Relaxed structures from a DFT study of these cases:
- bis(diethylamino)silane adsorbed on a full inhibitor layer of (dimethylamino)trimethylsilane (bound by SiMe3(NMe2) → SiC5H14N* + ½ H2; 1.9 per nm²) on bare Ru(0001)
- the reaction SiH2(NEt2)2 → SiH(NEt2)2* + H* (SiH2(NEt2)2 = bis(diethylamino)silane) at a full inhibitor layer of (dimethylamino)trimethylsilane (bound by SiMe3(NMe2) → SiC5H14N* + ½ H2; 1.9 per nm²) on bare Ru(0001)
- the reaction SiH2(NEt2)2 → SiH2(NEt2)2* (between the inhibitors; SiH2(NEt2)2 = bis(diethylamino)silane) at a full inhibitor layer of (dimethylamino)trimethylsilane (bound by SiMe3(NMe2) → SiC5H14N* + ½ H2; 1.9 per nm²) on bare Ru(0001)
- the reaction SiH2(NEt2)2 → C8H21N2Si* + H* (by C-H scission; SiH2(NEt2)2 = bis(diethylamino)silane) at a full inhibitor layer of (dimethylamino)trimethylsilane (bound by SiMe3(NMe2) → SiC5H14N* + ½ H2; 1.9 per nm²) on bare Ru(0001)
- the reaction [C5H14NSi]* + SiH2(NEt2)2 → NEt2* + [C5H14NSi]SiH2(NEt2)* (SiH2(NEt2)2 = bis(diethylamino)silane) at a full inhibitor layer of (dimethylamino)trimethylsilane (bound by SiMe3(NMe2) → SiC5H14N* + ½ H2; 1.9 per nm²) on bare Ru(0001)
- bis(diethylamino)silane adsorbed on a full inhibitor layer of (dimethylamino)trimethylsilane (bound by SiMe3(NMe2) → SiC5H14N* + ½ H2; 1.9 per nm²), less one molecule per cell, on bare Ru(0001)
- the reaction SiH2(NEt2)2 → SiH(NEt2)2* + H* (SiH2(NEt2)2 = bis(diethylamino)silane) at a full inhibitor layer of (dimethylamino)trimethylsilane (bound by SiMe3(NMe2) → SiC5H14N* + ½ H2; 1.9 per nm²), less one molecule per cell, on bare Ru(0001)

They can include metastable forms and reference structures, such as a clean host or a free molecule. Learned potentials proposed many of the starting structures, and made any amorphous part.

A slab (C23H64N5Ru100Si4), relaxed in r2SCAN+rVV10 with the first 50 atoms held:
196
Lattice="13.485 0 0 -6.7425 11.6784 0 0 0 30" pbc="T T F"
Ru 0 1.557 6
Ru 2.697 1.557 6
Ru 5.394 1.557 6
Ru 8.091 1.557 6
Ru 10.788 1.557 6
Ru -1.349 3.893 6
Ru 1.348 3.893 6
Ru 4.045 3.893 6
Ru 6.742 3.893 6
Ru 9.439 3.893 6
Ru -2.697 6.229 6
Ru 0 6.229 6
Ru 2.697 6.229 6
Ru 5.394 6.229 6
Ru 8.091 6.229 6
Ru -4.046 8.564 6
Ru -1.349 8.564 6
Ru 1.348 8.564 6
Ru 4.045 8.564 6
Ru 6.742 8.564 6
Ru -5.394 10.9 6
Ru -2.697 10.9 6
Ru 0 10.9 6
Ru 2.697 10.9 6
Ru 5.394 10.9 6
Ru 1.348 0.779 8.126
Ru 4.045 0.779 8.126
Ru 6.742 0.779 8.126
Ru 9.439 0.779 8.126
Ru 12.136 0.779 8.126
Ru 0 3.114 8.126
Ru 2.697 3.114 8.126
Ru 5.394 3.114 8.126
Ru 8.091 3.114 8.126
Ru 10.788 3.114 8.126
Ru -1.349 5.45 8.126
Ru 1.348 5.45 8.126
Ru 4.045 5.45 8.126
Ru 6.742 5.45 8.126
Ru 9.439 5.45 8.126
Ru -2.697 7.786 8.126
Ru 0 7.786 8.126
Ru 2.697 7.786 8.126
Ru 5.394 7.786 8.126
Ru 8.091 7.786 8.126
Ru -4.046 10.121 8.126
Ru -1.349 10.121 8.126
Ru 1.348 10.121 8.126
Ru 4.045 10.121 8.126
Ru 6.742 10.121 8.126
Ru 0.004 1.557 10.246
Ru 5.411 1.552 10.243
Ru 8.104 1.559 10.235
Ru 1.35 3.888 10.232
Ru 4.04 3.897 10.233
Ru 6.745 3.895 10.248
Ru 9.437 3.897 10.237
Ru 2.698 6.24 10.246
Ru -5.393 10.914 10.219
Ru -2.697 10.9 10.246
Ru 0.014 10.894 10.24
Ru 5.392 10.898 10.242
Ru 2.696 1.554 10.257
Ru 10.793 1.553 10.252
Ru -1.339 3.896 10.252
Ru -2.688 6.221 10.251
Ru 0.002 6.241 10.259
Ru 5.406 6.229 10.269
Ru 8.078 6.226 10.264
Ru -4.058 8.56 10.258
Ru -1.335 8.559 10.25
Ru 1.347 8.557 10.269
Ru 4.036 8.566 10.256
Ru 6.745 8.561 10.262
Ru 2.695 10.891 10.259
Ru 4.1 0.788 12.309
Ru 6.69 0.784 12.31
Ru 9.452 0.79 12.29
Ru 12.131 0.785 12.278
Ru 0.002 3.053 12.28
Ru 2.706 3.091 12.282
Ru 5.367 3.119 12.262
Ru 8.103 3.113 12.268
Ru 10.783 3.098 12.283
Ru 9.448 5.427 12.271
Ru 4.039 5.451 12.276
Ru -2.711 7.793 12.291
Ru 2.709 7.782 12.301
Ru 5.366 7.799 12.314
Ru -4.038 10.134 12.296
Ru -1.345 10.085 12.282
Ru 4.055 10.109 12.272
Ru 6.754 10.159 12.305
Ru 1.351 0.778 12.368
Ru -1.374 5.403 12.357
Ru 1.409 5.379 12.417
Ru 6.736 5.409 12.395
Ru 8.12 7.757 12.354
Ru 1.36 10.154 12.402
Ru 0.018 7.767 12.472
H -1.296 8.549 13.382
H 1.484 4.823 13.972
C -5.308 11.094 14.017
C 5.643 0.764 14.2
H 5.474 8.633 14.22
H -4.385 10.427 14.189
H 7.275 10.412 14.209
H 4.581 0.378 14.283
H 8.913 1.024 14.345
Si 0.348 6.27 14.323
H 10.464 3.346 14.445
C 8.283 7.725 14.509
H 3.441 11.406 14.487
H -0.423 3.437 14.568
N -1.225 5.367 14.633
H -3.263 5.726 14.58
H 5.633 1.758 14.662
H 7.642 3.366 14.679
H 5.27 3.63 14.747
H 4.533 5.224 14.747
N 6.644 5.231 14.692
N 1.45 10.723 14.718
H -2.274 7.139 14.814
H 8.211 8.77 14.816
C 9.219 0.089 14.87
H 1.569 2.76 14.937
H -4.233 7.395 14.867
H 8.686 4.767 14.958
H 4.412 7.443 15.031
C 5.372 4.649 15.137
C -2.395 6.102 15.142
C 5.367 7.953 15.101
H 2.9 9.258 15.101
H 12.482 0.609 15.236
C -1.096 4.016 15.221
C 7.71 4.345 15.186
H 2.96 6.121 15.193
H 3.166 2.162 15.343
Si 6.886 6.905 15.345
C 11.083 3.26 15.358
H 1.249 8.723 15.391
H -0.97 8.964 15.36
Si -0.153 11.325 15.354
H 11.28 2.203 15.516
C 1.926 9.564 15.494
Si 1.416 0.403 15.644
C 2.115 2.133 15.643
H 9.372 0.376 15.919
N 1.06 6.373 15.93
H 5.298 8.671 15.929
H -2.211 10.095 15.913
C -1.142 9.858 15.957
C 13.089 0.414 16.126
H 10.466 3.619 16.183
H -0.586 4.075 16.19
H 5.309 4.599 16.235
C 2.457 6.024 16.158
H 7.621 4.18 16.27
H 2.547 4.96 16.433
H 6.038 11.12 16.521
H 7.461 1.651 16.596
H 2.021 2.574 16.642
C -2.723 6.054 16.645
H 2.043 9.826 16.558
H 7.843 9.545 16.702
H 9.783 5.603 16.8
H -0.651 7.119 16.821
N -4.394 11.225 16.842
C 7.001 0.697 16.863
H -0.619 1.171 16.883
H 3.173 7.92 16.968
H -0.877 9.641 16.997
C 0.347 6.81 17.116
H -2.756 7.058 17.074
H -2.01 5.469 17.218
H 4.235 6.546 17.235
C 7.086 6.708 17.219
C 3.191 6.857 17.202
H 3.719 1.065 17.318
H 6.068 0.92 17.387
C -4.892 9.972 17.368
H 8.1 6.444 17.521
H 0.816 7.718 17.524
H -4.087 9.23 17.468
H 7.66 0.189 17.574
H 6.412 5.961 17.649
H 6.848 7.661 17.698
C 3.262 0.184 17.766
H -0.208 4.85 17.921
H -2.675 11.17 18.04
C 0.262 5.78 18.243
H 2.786 6.727 18.205
H -5.355 10.096 18.36
H 1.247 5.518 18.629
H 2.767 0.493 18.702
H -0.322 6.185 19.073

A slab (C15H42N3Ru100Si3), relaxed in r2SCAN+rVV10 with the first 50 atoms held:
163
Lattice="13.485 0 0 -6.7425 11.6784 0 0 0 25" pbc="T T F"
Ru 0 1.557 6
Ru 2.697 1.557 6
Ru 5.394 1.557 6
Ru 8.091 1.557 6
Ru 10.788 1.557 6
Ru -1.349 3.893 6
Ru 1.348 3.893 6
Ru 4.045 3.893 6
Ru 6.742 3.893 6
Ru 9.439 3.893 6
Ru -2.697 6.229 6
Ru 0 6.229 6
Ru 2.697 6.229 6
Ru 5.394 6.229 6
Ru 8.091 6.229 6
Ru -4.046 8.564 6
Ru -1.349 8.564 6
Ru 1.348 8.564 6
Ru 4.045 8.564 6
Ru 6.742 8.564 6
Ru -5.394 10.9 6
Ru -2.697 10.9 6
Ru 0 10.9 6
Ru 2.697 10.9 6
Ru 5.394 10.9 6
Ru 1.348 0.779 8.126
Ru 4.045 0.779 8.126
Ru 6.742 0.779 8.126
Ru 9.439 0.779 8.126
Ru 12.136 0.779 8.126
Ru 0 3.114 8.126
Ru 2.697 3.114 8.126
Ru 5.394 3.114 8.126
Ru 8.091 3.114 8.126
Ru 10.788 3.114 8.126
Ru -1.349 5.45 8.126
Ru 1.348 5.45 8.126
Ru 4.045 5.45 8.126
Ru 6.742 5.45 8.126
Ru 9.439 5.45 8.126
Ru -2.697 7.786 8.126
Ru 0 7.786 8.126
Ru 2.697 7.786 8.126
Ru 5.394 7.786 8.126
Ru 8.091 7.786 8.126
Ru -4.046 10.121 8.126
Ru -1.349 10.121 8.126
Ru 1.348 10.121 8.126
Ru 4.045 10.121 8.126
Ru 6.742 10.121 8.126
Ru 2.69 1.578 10.25
Ru 5.397 1.569 10.246
Ru 8.094 1.555 10.244
Ru -1.346 3.89 10.247
Ru 4.042 3.901 10.244
Ru 6.741 3.901 10.249
Ru 5.397 6.223 10.247
Ru 8.078 6.225 10.216
Ru -4.047 8.571 10.25
Ru -1.349 8.561 10.222
Ru 4.038 8.569 10.243
Ru 0 1.563 10.265
Ru 10.787 1.557 10.255
Ru 1.342 3.893 10.263
Ru 9.436 3.898 10.266
Ru -2.702 6.225 10.257
Ru 0 6.225 10.257
Ru 2.7 6.228 10.255
Ru 1.343 8.57 10.257
Ru 6.744 8.571 10.256
Ru -5.396 10.905 10.254
Ru -2.696 10.888 10.259
Ru 0.012 10.887 10.254
Ru 2.688 10.892 10.256
Ru 5.395 10.9 10.259
Ru 12.112 0.748 12.293
Ru 1.388 0.778 12.329
Ru 4.046 0.762 12.272
Ru 6.731 0.78 12.297
Ru 9.46 0.803 12.29
Ru 8.108 3.08 12.301
Ru 10.752 3.112 12.281
Ru 5.409 3.158 12.309
Ru -1.359 5.478 12.29
Ru 1.358 5.48 12.302
Ru 4.056 5.456 12.294
Ru 9.435 5.455 12.327
Ru -2.665 7.816 12.287
Ru -0.022 7.761 12.286
Ru 2.715 7.761 12.289
Ru 5.357 7.81 12.291
Ru 8.09 7.799 12.331
Ru -4.066 10.093 12.3
Ru 4.08 10.112 12.293
Ru 6.739 10.123 12.304
Ru -1.354 10.157 12.343
Ru -0.068 3.133 12.395
Ru 2.679 3.1 12.351
Ru 6.738 5.456 12.377
Ru 1.384 10.085 12.405
C 7.974 6.206 13.966
C -1.114 11.424 14.085
H 6.395 0.603 14.196
C 2.371 2.066 14.208
H 9.018 5.749 14.198
H 8.144 7.342 14.18
H 1.765 1.099 14.284
H 4.716 0.17 14.544
H 5.682 3.047 14.456
H 11.565 1.696 14.666
H 3.326 1.789 14.675
N -0.307 3.06 14.714
H 1.502 5.607 14.654
N 1.407 10.057 14.734
H 8.18 2.855 14.787
H -0.961 7.838 14.804
H 3.275 11.03 14.845
H 8.628 0.447 14.862
H -0.33 0.934 14.876
H -2.179 4.022 14.879
H -0.794 5.125 14.853
H 1.424 7.943 14.912
H 3.023 8.705 14.907
H 4.744 6.411 15.062
C -0.939 1.797 15.154
C -1.149 4.16 15.227
C 2.257 11.164 15.228
Si 1.391 3.173 15.324
C 1.991 8.804 15.265
Si -0.317 10.237 15.284
C 5.647 3.436 15.516
C 1.815 4.982 15.504
H 4.781 4.091 15.587
H 2.891 5.123 15.611
Si 7.104 5.815 15.61
H 5.685 7.804 15.56
C -1.111 8.577 15.597
H -2.193 8.73 15.674
C 8.006 3.242 15.816
C 5.502 6.745 15.776
N 6.855 4.114 15.877
H 5.49 2.55 16.147
H 8.914 3.764 16.124
H 12.391 1.792 16.242
H -1.148 4.176 16.328
H 2.29 11.181 16.325
H 1.331 5.384 16.402
H 2.004 8.809 16.365
H 7.87 2.373 16.472
H -0.755 8.163 16.547
H 5.106 6.667 16.794
H 8.427 7.499 16.827
H 9.271 5.958 16.869
C 8.283 6.42 16.937
H 6.792 0.413 16.951
C -0.305 11.06 16.978
H 1.276 1.403 17.104
C 1.45 2.48 17.074
H -1.333 11.076 17.355
H 2.449 2.662 17.483
H 0.736 2.962 17.748
H 0.296 10.511 17.708
H 7.886 6.232 17.938

A slab (C23H64N5Ru100Si4), relaxed in r2SCAN+rVV10 with the first 50 atoms held:
196
Lattice="13.485 0 0 -6.7425 11.6784 0 0 0 30" pbc="T T F"
Ru 0 1.557 6
Ru 2.697 1.557 6
Ru 5.394 1.557 6
Ru 8.091 1.557 6
Ru 10.788 1.557 6
Ru -1.349 3.893 6
Ru 1.348 3.893 6
Ru 4.045 3.893 6
Ru 6.742 3.893 6
Ru 9.439 3.893 6
Ru -2.697 6.229 6
Ru 0 6.229 6
Ru 2.697 6.229 6
Ru 5.394 6.229 6
Ru 8.091 6.229 6
Ru -4.046 8.564 6
Ru -1.349 8.564 6
Ru 1.348 8.564 6
Ru 4.045 8.564 6
Ru 6.742 8.564 6
Ru -5.394 10.9 6
Ru -2.697 10.9 6
Ru 0 10.9 6
Ru 2.697 10.9 6
Ru 5.394 10.9 6
Ru 1.348 0.779 8.126
Ru 4.045 0.779 8.126
Ru 6.742 0.779 8.126
Ru 9.439 0.779 8.126
Ru 12.136 0.779 8.126
Ru 0 3.114 8.126
Ru 2.697 3.114 8.126
Ru 5.394 3.114 8.126
Ru 8.091 3.114 8.126
Ru 10.788 3.114 8.126
Ru -1.349 5.45 8.126
Ru 1.348 5.45 8.126
Ru 4.045 5.45 8.126
Ru 6.742 5.45 8.126
Ru 9.439 5.45 8.126
Ru -2.697 7.786 8.126
Ru 0 7.786 8.126
Ru 2.697 7.786 8.126
Ru 5.394 7.786 8.126
Ru 8.091 7.786 8.126
Ru -4.046 10.121 8.126
Ru -1.349 10.121 8.126
Ru 1.348 10.121 8.126
Ru 4.045 10.121 8.126
Ru 6.742 10.121 8.126
Ru 2.692 1.578 10.243
Ru 5.399 1.565 10.242
Ru 8.099 1.554 10.249
Ru 10.79 1.562 10.249
Ru -1.347 3.893 10.247
Ru 4.047 3.902 10.217
Ru 6.742 3.891 10.241
Ru 8.074 6.228 10.243
Ru -1.351 8.567 10.238
Ru 4.043 8.56 10.244
Ru 6.741 8.579 10.23
Ru 2.694 10.892 10.248
Ru 5.395 10.903 10.244
Ru -0.001 1.57 10.266
Ru 1.338 3.897 10.257
Ru 9.44 3.894 10.254
Ru -2.691 6.227 10.255
Ru 0.003 6.23 10.258
Ru 2.703 6.227 10.255
Ru 5.406 6.225 10.257
Ru -4.063 8.571 10.259
Ru 1.346 8.568 10.254
Ru -5.391 10.894 10.276
Ru -2.701 10.872 10.268
Ru 0.012 10.88 10.261
Ru 1.375 0.814 12.313
Ru 4.044 0.784 12.257
Ru 6.736 0.776 12.3
Ru 9.478 0.795 12.284
Ru 12.124 0.751 12.285
Ru 2.689 3.113 12.332
Ru 5.376 3.108 12.26
Ru 8.104 3.077 12.289
Ru 10.761 3.105 12.28
Ru 4.036 5.444 12.271
Ru -1.344 5.49 12.286
Ru 1.362 5.484 12.305
Ru 9.456 5.473 12.299
Ru -2.656 7.815 12.285
Ru -0.007 7.776 12.294
Ru 2.721 7.767 12.282
Ru 5.378 7.782 12.299
Ru 4.095 10.107 12.274
Ru 6.682 10.141 12.309
Ru -0.076 3.142 12.389
Ru 6.717 5.374 12.384
Ru 8.11 7.703 12.365
Ru 1.424 10.092 12.407
Ru -1.304 10.163 12.363
Ru -4.037 10.16 12.476
H 8.04 9.272 13.237
C -0.929 11.352 14.137
H 6.576 0.539 14.205
C 2.365 2.215 14.227
H 9.455 5.853 14.226
C 8.925 6.871 14.174
H 1.7 1.301 14.309
H 7.331 2.928 14.495
H 1.431 5.835 14.497
H 4.923 0.107 14.61
H -3.816 7.539 14.637
H 5.292 7.504 14.567
C -3.953 10.485 14.649
H 3.303 1.898 14.705
N -0.292 3.179 14.723
N 6.802 4.967 14.683
N 1.648 10.15 14.728
H 3.406 11.317 14.74
H 8.653 0.585 14.845
H 11.638 1.752 14.773
H 5.135 3.682 14.817
H 8.708 4.018 14.804
H -0.875 5.226 14.755
H -0.36 7.751 14.774
H -3.696 11.529 14.822
H -2.202 4.054 14.863
H 4.742 5.403 14.851
H 1.941 8.053 14.876
H 3.42 9.027 14.924
H -0.23 1.067 14.993
C 7.662 3.827 15.049
H -3.092 9.893 14.973
H 7.39 10.403 14.96
C -0.866 1.919 15.238
C -1.176 4.264 15.186
C 5.459 4.66 15.2
C 2.401 11.343 15.177
Si 1.41 3.393 15.288
Si 7.469 6.527 15.293
C 2.378 8.979 15.254
Si -0.062 10.196 15.311
C 1.742 5.229 15.366
C 5.962 7.625 15.437
H 2.804 5.424 15.517
H 6.181 8.687 15.52
C -5.172 10.141 15.494
H -1.737 8.41 15.636
C -0.646 8.441 15.578
H -5.193 9.048 15.616
H 7.581 3.599 16.12
H 1.202 5.633 16.231
H -0.995 1.967 16.328
H -1.165 4.346 16.285
H 5.454 4.623 16.302
H 5.377 7.323 16.313
H 2.497 11.36 16.271
H 2.362 8.964 16.355
H -0.246 8.061 16.525
H 5.705 10.817 16.587
N -5.255 10.811 16.808
H 6.933 0.358 17.006
H 8.964 5.503 17.006
C 8.127 6.205 17.029
C -0.065 10.975 17.026
H -3.239 11.336 17.014
C 1.588 2.855 17.077
H 1.58 1.769 17.169
H -3.358 8.826 17.262
H 2.557 3.214 17.441
H -1.069 10.886 17.45
H 8.5 7.132 17.468
C -4.033 10.859 17.601
Si 6.738 11.041 17.638
H 0.821 3.266 17.741
H 7.365 5.808 17.707
H 0.62 10.471 17.715
H 6.655 8.314 17.944
H 4.214 8.764 18.066
C -3.563 9.497 18.1
H -0.089 0.73 18.211
H -4.211 11.518 18.46
H -4.329 9.038 18.728
H -2.646 9.585 18.688
H 4.596 7.19 18.786
C 4.729 8.27 18.893
C 6.208 8.643 18.885
N 6.442 10.072 19.027
H 6.738 8.091 19.672
H 4.245 8.573 19.823
H 6.206 11.671 20.333
C 6.367 10.591 20.384
H -4.998 10.794 20.771
H 5.487 10.175 20.89
C -5.87 10.308 21.215
H 7.822 9.238 21.276
H -5.99 10.682 22.234

A slab (C23H64N5Ru100Si4), relaxed in r2SCAN+rVV10 with the first 50 atoms held:
196
Lattice="13.485 0 0 -6.7425 11.6784 0 0 0 30" pbc="T T F"
Ru 0 1.557 6
Ru 2.697 1.557 6
Ru 5.394 1.557 6
Ru 8.091 1.557 6
Ru 10.788 1.557 6
Ru -1.349 3.893 6
Ru 1.348 3.893 6
Ru 4.045 3.893 6
Ru 6.742 3.893 6
Ru 9.439 3.893 6
Ru -2.697 6.229 6
Ru 0 6.229 6
Ru 2.697 6.229 6
Ru 5.394 6.229 6
Ru 8.091 6.229 6
Ru -4.046 8.564 6
Ru -1.349 8.564 6
Ru 1.348 8.564 6
Ru 4.045 8.564 6
Ru 6.742 8.564 6
Ru -5.394 10.9 6
Ru -2.697 10.9 6
Ru 0 10.9 6
Ru 2.697 10.9 6
Ru 5.394 10.9 6
Ru 1.348 0.779 8.126
Ru 4.045 0.779 8.126
Ru 6.742 0.779 8.126
Ru 9.439 0.779 8.126
Ru 12.136 0.779 8.126
Ru 0 3.114 8.126
Ru 2.697 3.114 8.126
Ru 5.394 3.114 8.126
Ru 8.091 3.114 8.126
Ru 10.788 3.114 8.126
Ru -1.349 5.45 8.126
Ru 1.348 5.45 8.126
Ru 4.045 5.45 8.126
Ru 6.742 5.45 8.126
Ru 9.439 5.45 8.126
Ru -2.697 7.786 8.126
Ru 0 7.786 8.126
Ru 2.697 7.786 8.126
Ru 5.394 7.786 8.126
Ru 8.091 7.786 8.126
Ru -4.046 10.121 8.126
Ru -1.349 10.121 8.126
Ru 1.348 10.121 8.126
Ru 4.045 10.121 8.126
Ru 6.742 10.121 8.126
Ru 5.398 1.573 10.241
Ru 8.099 1.56 10.243
Ru 6.74 3.901 10.249
Ru 5.395 6.218 10.242
Ru 8.078 6.221 10.219
Ru -4.041 8.561 10.233
Ru -1.352 8.564 10.224
Ru 4.038 8.565 10.241
Ru 6.744 8.565 10.247
Ru -5.38 10.892 10.249
Ru 2.683 10.902 10.247
Ru 0.003 1.572 10.277
Ru 2.682 1.573 10.261
Ru 10.788 1.56 10.256
Ru -1.339 3.889 10.25
Ru 1.343 3.894 10.259
Ru 4.035 3.893 10.251
Ru 9.439 3.899 10.26
Ru -2.694 6.225 10.257
Ru 0 6.23 10.261
Ru 2.697 6.232 10.255
Ru 1.34 8.573 10.252
Ru -2.695 10.875 10.26
Ru 0.007 10.887 10.254
Ru 5.395 10.907 10.263
Ru 1.345 0.72 12.321
Ru 4.063 0.784 12.253
Ru 6.73 0.799 12.294
Ru 9.462 0.814 12.292
Ru 12.108 0.778 12.292
Ru 8.101 3.088 12.298
Ru 10.762 3.109 12.283
Ru 5.419 3.167 12.29
Ru -1.36 5.484 12.287
Ru 1.36 5.494 12.298
Ru 4.069 5.465 12.29
Ru 9.439 5.457 12.324
Ru -2.666 7.822 12.284
Ru -0.025 7.779 12.288
Ru 2.705 7.765 12.287
Ru 5.351 7.785 12.301
Ru 8.091 7.767 12.307
Ru 4.061 10.128 12.297
Ru 6.717 10.12 12.299
Ru -0.027 3.14 12.401
Ru 2.706 3.115 12.359
Ru 6.758 5.45 12.381
Ru -4.084 10.137 12.366
Ru 1.381 10.1 12.393
Ru -1.337 10.166 12.351
H 5.358 9.326 13.399
C 7.986 6.167 13.985
C -1.059 11.444 14.082
H 6.49 0.584 14.184
H 9.045 5.74 14.202
H 8.129 7.303 14.179
H 1.587 0.306 14.267
C -4.61 10.984 14.276
C 2.882 2.874 14.481
H 1.261 5.987 14.536
H 4.815 0.259 14.554
H 11.899 1.636 14.667
N -0.176 3.218 14.686
H -0.934 5.214 14.664
N 1.467 10.131 14.702
H -3.643 11.254 14.709
H 3.031 1.833 14.788
H 3.765 3.428 14.827
H -2.161 3.932 14.757
H -0.649 7.785 14.762
H 1.623 8.025 14.848
H 3.274 11.218 14.774
H 8.565 0.55 14.879
H 3.163 8.895 14.91
H 7.134 9.832 14.887
H 4.842 5.282 14.961
H 0.067 1.146 15.105
C -1.166 4.234 15.1
C -0.677 1.931 15.215
C 2.116 8.915 15.233
C 2.264 11.279 15.195
H 6.814 2.245 15.286
C -5.368 10.116 15.285
Si -0.258 10.233 15.259
H 9.238 2.982 15.418
Si 1.465 3.619 15.388
H 5.103 6.96 15.389
H -2.079 8.591 15.353
H -4.807 9.179 15.397
C 1.569 5.478 15.467
C -0.994 8.529 15.49
Si 7.187 5.681 15.648
H 2.601 5.783 15.657
C 5.342 5.934 15.683
H 5.576 3.337 15.901
C 6.588 2.975 16.076
N 7.538 4.057 16.084
H -1.193 4.338 16.197
H 5.385 10.882 16.197
H -0.934 2.023 16.277
C 8.898 3.602 16.265
H 0.934 5.879 16.263
H 2.089 8.899 16.332
H 2.342 11.264 16.29
H 9.583 4.448 16.351
H -0.785 8.158 16.5
N -5.586 10.762 16.585
H 4.935 5.749 16.683
H 9.078 6.828 16.821
H 7.632 7.829 16.843
H -3.674 11.613 16.799
C 7.99 6.799 16.925
H 4.758 8.683 16.901
H 6.926 0.3 17.013
H 6.595 2.449 17.042
C -0.245 10.977 16.984
H 1.395 1.926 17.222
C 1.437 3.015 17.166
H 8.991 3.003 17.182
H -3.329 9.144 17.17
Si 6.347 10.861 17.328
H -1.275 11.048 17.342
C -4.397 11.031 17.388
H 2.364 3.336 17.651
H 0.301 10.347 17.694
H 0.604 3.415 17.751
H 7.759 6.446 17.934
C 4.918 8.567 17.977
C -3.723 9.788 17.958
H 13.154 0.425 18.144
H 5.445 7.612 18.101
H 2.046 0.006 18.216
H 2.971 7.678 18.251
N 5.746 9.678 18.42
H -4.436 9.201 18.538
H 3.016 9.424 18.565
H -2.892 10.064 18.611
C 3.567 8.488 18.678
H 3.674 8.287 19.746
H 7.618 8.207 19.823
C 6.058 9.718 19.844
H 6.723 10.569 20.015
H 6.042 7.591 20.315
C 6.713 8.45 20.381
H 5.15 9.922 20.428
H 6.978 8.581 21.431
